Relaxed structures: Ba2ThAg2Se5

In Ba2ThAg2Se5, one Ba atom in 6 was replaced by Rb, Sr or La. All runs used one cell of 30 atoms, in which the atoms and the lattice relaxed.

Ba2ThAg2Se5 (C2/m), relaxed in r2SCAN:
{"group": "C2/m", "cell": {"a": 14.483, "b": 4.409, "c": 10.348, "beta": 117.77}, "sites": [["Ag", "4i", 0.0708, 0.5, 0.3074], ["Ba", "4i", 0.1674, 0, 0.7102], ["Se", "2d", 0, 0.5, 0.5], ["Se", "4i", 0.115, 0.5, 0.9433], ["Se", "4i", 0.1675, 0, 0.2978], ["Th", "2a", 0, 0, 0]]}

Ba2ThAg2Se5 (C2/m), relaxed in r2SCAN+D3(BJ):
{"group": "C2/m", "cell": {"a": 14.386, "b": 4.387, "c": 10.235, "beta": 117.92}, "sites": [["Ag", "4i", 0.0715, 0.5, 0.3075], ["Ba", "4i", 0.1674, 0, 0.7104], ["Se", "2d", 0, 0.5, 0.5], ["Se", "4i", 0.1163, 0.5, 0.9438], ["Se", "4i", 0.1689, 0, 0.3011], ["Th", "2a", 0, 0, 0]]}

Ba2ThAg2Se5 (C2/m), relaxed in PBE0:
{"group": "C2/m", "cell": {"a": 14.467, "b": 4.392, "c": 10.429, "beta": 117.96}, "sites": [["Ag", "4i", 0.0718, 0.5, 0.3092], ["Ba", "4i", 0.1667, 0, 0.7127], ["Se", "2d", 0, 0.5, 0.5], ["Se", "4i", 0.1145, 0.5, 0.9433], ["Se", "4i", 0.1684, 0, 0.2941], ["Th", "2a", 0, 0, 0]]}

Rb substituting for Ba in Ba2ThAg2Se5 (C2/m), 1 in 6, relaxed in r2SCAN:
30
Lattice="7.3063 -6.5984 0.0461 7.3063 6.5984 0.0461 -4.7992 0 9.1018" pbc="T T T"
Th 7.298 2.205 0.048
Th 7.298 6.593 0.048
Se 5.362 -4.391 0.548
Se 5.362 -0.008 0.548
Se 5.372 4.399 0.61
Ba 3.419 2.224 2.646
Ba 3.447 -2.199 2.699
Ba 10.725 -0.025 2.692
Se 8.274 -2.199 2.776
Se 0.98 0.003 2.764
Se 8.286 2.196 2.81
Ag 6.856 -4.397 2.876
Ag 6.856 -0.002 2.876
Ag 6.866 4.399 2.871
Se 4.85 -4.484 4.529
Se 4.85 0.085 4.529
Se 4.919 4.399 4.615
Ag 2.988 -4.393 6.345
Ag 2.988 -0.006 6.345
Ag 2.962 4.399 6.337
Se 1.539 -2.199 6.381
Se 8.886 0.013 6.446
Se 1.58 2.186 6.4
Rb 6.338 -2.199 6.528
Ba -0.922 0.048 6.46
Ba 6.384 2.151 6.506
Se 4.428 -4.429 8.672
Se 4.428 0.03 8.672
Se 4.46 4.399 8.652
Th 2.521 -2.199 9.126

Rb substituting for Ba in Ba2ThAg2Se5 (C2/m), 1 in 6, relaxed in PBEsol:
30
Lattice="7.1857 -6.5067 0.092 7.1857 6.5067 0.092 -4.6612 0 8.8687" pbc="T T T"
Th 7.177 2.176 0.096
Th 7.177 6.5 0.096
Se 5.234 -4.329 0.554
Se 5.234 -0.009 0.554
Se 5.242 4.338 0.616
Ba 3.349 2.197 2.645
Ba 3.377 -2.169 2.707
Ba 10.535 -0.028 2.737
Ag 6.735 -4.334 2.77
Se 8.134 -2.169 2.807
Se 0.959 0.006 2.761
Ag 6.735 -0.004 2.77
Ag 6.755 4.338 2.779
Se 8.145 2.163 2.853
Se 4.8 -4.425 4.462
Se 4.8 0.088 4.462
Se 4.869 4.338 4.541
Se 1.591 -2.169 6.188
Se 1.611 2.169 6.221
Ag 2.997 -4.344 6.299
Ba -0.829 0.042 6.269
Ag 2.997 0.006 6.299
Se 8.796 0 6.313
Ag 2.998 4.338 6.308
Rb 6.294 -2.169 6.39
Ba 6.357 2.127 6.361
Se 4.446 -4.37 8.525
Se 4.446 0.032 8.525
Se 4.487 4.338 8.513
Th 2.535 -2.169 8.937

Rb substituting for Ba in Ba2ThAg2Se5 (C2/m), 1 in 6, relaxed in r2SCAN+D3(BJ):
30
Lattice="7.2554 -6.5657 0.0375 7.2554 6.5657 0.0375 -4.7758 0 8.9966" pbc="T T T"
Se 5.309 -4.368 0.534
Se 5.309 -0.009 0.534
Se 5.315 4.377 0.587
Ba 10.654 -0.023 2.648
Ba 3.399 2.211 2.611
Ba 3.426 -2.189 2.661
Ag 6.822 -4.373 2.844
Se 8.228 -2.189 2.759
Se 0.98 0.002 2.755
Ag 6.822 -0.004 2.844
Se 8.235 2.187 2.792
Ag 6.824 4.377 2.83
Se 4.819 -4.455 4.475
Se 4.819 0.078 4.475
Se 4.882 4.377 4.554
Ag 2.921 4.377 6.249
Ag 2.945 -4.373 6.258
Se 1.512 -2.189 6.271
Ag 2.945 -0.004 6.258
Se 8.801 0.01 6.325
Se 1.545 2.179 6.287
Ba -0.928 0.045 6.393
Ba 6.328 2.144 6.43
Rb 6.28 -2.189 6.452
Se 4.434 4.377 8.543
Se 4.402 -4.409 8.562
Se 4.402 0.032 8.562
Th 2.495 -2.189 9.011
Th 2.469 2.195 9.033
Th 9.725 -0.006 9.07

Sr substituting for Ba in Ba2ThAg2Se5 (C2/m), 1 in 6, relaxed in r2SCAN:
30
Lattice="7.2116 -6.5848 -0.0266 7.2116 6.5848 -0.0266 -4.8293 0 9.1588" pbc="T T T"
Se 5.276 -4.384 0.508
Se 5.276 -0.006 0.508
Se 5.25 4.39 0.474
Ba 3.414 -2.195 2.643
Ba 10.638 0.024 2.615
Ba 3.427 2.171 2.642
Se 8.236 -2.195 2.671
Se 0.983 -0.001 2.718
Se 8.194 2.196 2.691
Ag 6.759 -4.378 2.802
Ag 6.759 -0.012 2.802
Ag 6.74 4.39 2.774
Se 4.844 -4.32 4.612
Se 4.844 -0.07 4.612
Se 4.802 4.39 4.553
Ag 2.805 -4.42 6.282
Ag 2.805 0.03 6.282
Ag 2.851 4.39 6.308
Se 1.387 -2.195 6.403
Se 8.557 -0.038 6.384
Se 1.345 2.232 6.411
Sr 6.219 -2.195 6.46
Ba -1.033 0.008 6.53
Ba 6.179 2.187 6.503
Se 4.321 -4.394 8.579
Se 4.321 0.004 8.579
Se 4.314 4.39 8.61
Th 2.402 -2.195 9.116
Th 9.585 -0.001 9.099
Th 2.373 2.195 9.126

Sr substituting for Ba in Ba2ThAg2Se5 (C2/m), 1 in 6, relaxed in PBEsol:
30
Lattice="7.0803 -6.4977 0.0319 7.0803 6.4977 0.0319 -4.6679 0 8.9239" pbc="T T T"
Se 5.136 -4.325 0.518
Se 5.136 -0.007 0.518
Se 5.113 4.332 0.491
Ag 6.631 -4.321 2.701
Ba 3.342 -2.166 2.654
Se 8.08 -2.166 2.722
Se 0.956 -0.002 2.713
Ag 6.631 -0.011 2.701
Ba 10.435 0.026 2.69
Ba 3.354 2.14 2.658
Se 8.037 2.168 2.745
Ag 6.611 4.332 2.684
Se 4.752 4.332 4.497
Se 4.8 -4.262 4.55
Se 4.8 -0.07 4.55
Se 1.442 -2.166 6.225
Se 1.405 2.2 6.233
Ag 2.836 -4.358 6.258
Sr 6.181 -2.166 6.346
Ba -0.931 0.008 6.345
Ag 2.836 0.026 6.258
Se 8.486 -0.034 6.265
Ag 2.876 4.332 6.288
Ba 6.149 2.158 6.376
Se 4.356 -4.336 8.448
Se 4.356 0.004 8.448
Se 4.351 4.332 8.481
Th 2.428 -2.166 8.938
Th 2.402 2.167 8.948
Th 9.483 -0.001 8.98

Sr substituting for Ba in Ba2ThAg2Se5 (C2/m), 1 in 6, relaxed in r2SCAN+D3(BJ):
30
Lattice="7.1617 -6.5506 -0.0279 7.1617 6.5506 -0.0279 -4.798 0 9.0541" pbc="T T T"
Se 5.224 -4.361 0.497
Se 5.224 -0.007 0.497
Se 5.198 4.367 0.466
Ba 3.392 -2.184 2.611
Ba 10.571 0.027 2.58
Ba 3.409 2.157 2.608
Se 8.194 -2.184 2.657
Se 0.981 0.001 2.714
Se 8.143 2.183 2.686
Ag 6.705 4.367 2.746
Ag 6.722 -4.349 2.77
Ag 6.722 -0.018 2.77
Se 4.766 4.367 4.499
Se 4.813 -4.293 4.56
Se 4.813 -0.074 4.56
Ag 2.77 -4.406 6.198
Ag 2.77 0.039 6.198
Ag 2.821 4.367 6.234
Se 1.373 -2.184 6.298
Se 8.484 -0.042 6.285
Se 1.322 2.226 6.313
Sr 6.157 -2.184 6.415
Ba 6.133 2.177 6.425
Ba -1.029 0.006 6.453
Se 4.307 -4.369 8.478
Se 4.307 0.002 8.478
Se 4.3 4.367 8.513
Th 2.382 -2.184 9.009
Th 9.518 0 8.991
Th 2.356 2.183 9.019

Sr substituting for Ba in Ba2ThAg2Se5 (C2/m), 1 in 6, relaxed in PBE0:
30
Lattice="7.2062 -6.5617 -0.0525 7.2062 6.5617 -0.0525 -4.8583 0 9.2287" pbc="T T T"
Se 5.279 -4.369 0.49
Se 5.279 -0.006 0.49
Se 5.252 4.374 0.46
Ba 3.422 -2.187 2.623
Se 8.243 -2.187 2.63
Ba 10.638 0.02 2.572
Ba 3.432 2.167 2.625
Se 8.208 2.189 2.646
Se 1.002 -0.002 2.699
Ag 6.748 -4.365 2.808
Ag 6.748 -0.009 2.808
Ag 6.73 4.374 2.781
Se 4.82 -4.31 4.617
Se 4.82 -0.064 4.617
Se 4.782 4.374 4.564
Ag 2.778 -4.396 6.301
Ag 2.778 0.021 6.301
Ag 2.818 4.374 6.321
Se 8.505 -0.033 6.422
Se 1.33 -2.187 6.471
Sr 6.182 -2.187 6.467
Se 1.299 2.22 6.475
Ba 6.13 2.178 6.539
Ba -1.076 0.01 6.591
Se 4.28 -4.38 8.617
Se 4.28 0.006 8.617
Se 4.272 4.374 8.645
Th 9.545 -0.001 9.119
Th 2.369 -2.187 9.16
Th 2.339 2.188 9.172

La substituting for Ba in Ba2ThAg2Se5 (C2/m), 1 in 6, spin-polarized, relaxed in r2SCAN:
30
Lattice="7.155 -6.5396 -0.0454 7.155 6.5396 -0.0454 -4.8159 0 9.1663" pbc="T T T"
Se 5.191 4.36 0.447
Se 5.208 -4.351 0.531
Se 5.208 -0.009 0.531
Ba 3.431 -2.18 2.548
Ba 10.619 0.039 2.522
Se 8.247 -2.18 2.603
Ba 3.464 2.141 2.567
Se 0.994 0.013 2.716
Se 8.149 2.166 2.67
Ag 6.724 -4.314 2.804
Ag 6.724 -0.045 2.804
Ag 6.717 4.36 2.79
Se 4.74 4.36 4.523
Se 4.846 -4.197 4.662
Se 4.846 -0.163 4.662
Ag 2.709 -4.434 6.214
Ag 2.709 0.075 6.214
Ag 2.785 4.36 6.271
Se 1.343 -2.18 6.372
Se 8.368 -0.082 6.378
Se 1.213 2.262 6.423
Ba 6.066 2.198 6.546
Ba -1.089 -0.018 6.592
La 5.992 -2.18 6.666
Se 4.336 -4.357 8.473
Se 4.336 -0.003 8.473
Se 4.257 4.36 8.569
Th 2.344 -6.503 9.113
Th 2.368 -2.18 9.083
Th 2.344 2.144 9.113

La substituting for Ba in Ba2ThAg2Se5 (C2/m), 1 in 6, spin-polarized, relaxed in PBEsol:
30
Lattice="7.0213 -6.4525 0.0128 7.0213 6.4525 0.0128 -4.6528 0 8.9312" pbc="T T T"
Se 5.059 -4.292 0.543
Se 5.059 -0.01 0.543
Se 5.054 4.302 0.464
Ba 3.361 -2.151 2.562
Ba 10.412 0.046 2.595
Ba 3.39 2.105 2.583
Ag 6.595 -4.263 2.695
Se 8.087 -2.151 2.656
Se 0.964 0.008 2.714
Ag 6.595 -0.039 2.695
Se 7.986 2.143 2.726
Ag 6.569 4.302 2.68
Se 4.681 4.302 4.468
Se 4.806 -4.141 4.596
Se 4.806 -0.16 4.596
Ag 2.751 -4.361 6.204
Se 1.391 -2.151 6.196
Ag 2.751 0.06 6.204
Se 1.277 2.22 6.244
Se 8.298 -0.069 6.256
Ag 2.8 4.302 6.259
Ba -0.993 -0.018 6.407
Ba 6.029 2.169 6.42
La 5.981 -2.151 6.539
Se 4.37 -4.289 8.342
Se 4.37 -0.013 8.342
Se 4.292 4.302 8.439
Th 2.372 -6.417 8.937
Th 2.386 -2.151 8.908
Th 2.372 2.115 8.937

La substituting for Ba in Ba2ThAg2Se5 (C2/m), 1 in 6, spin-polarized, relaxed in r2SCAN+D3(BJ):
30
Lattice="7.1129 -6.5095 -0.049 7.1129 6.5095 -0.049 -4.7929 0 9.0552" pbc="T T T"
Se 5.149 4.34 0.438
Se 5.164 -4.329 0.515
Se 5.164 -0.011 0.515
Ba 3.404 -2.17 2.515
Ba 10.555 0.043 2.485
Ba 3.442 2.127 2.534
Se 8.203 -2.17 2.599
Se 0.99 0.014 2.716
Se 8.103 2.155 2.667
Ag 6.689 -4.293 2.764
Ag 6.689 -0.047 2.764
Ag 6.685 4.34 2.755
Se 4.708 4.34 4.463
Se 4.812 -4.18 4.599
Se 4.812 -0.159 4.599
Ag 2.68 -4.419 6.126
Ag 2.68 0.079 6.126
Ag 2.757 4.34 6.191
Se 1.331 -2.17 6.262
Se 8.31 -0.082 6.266
Se 1.197 2.251 6.315
Ba -1.084 -0.02 6.506
Ba 6.029 2.19 6.457
La 5.963 -2.17 6.577
Se 4.318 -4.337 8.373
Se 4.318 -0.003 8.373
Se 4.239 4.34 8.467
Th 2.326 -6.472 9.001
Th 2.349 -2.17 8.971
Th 2.326 2.132 9.001
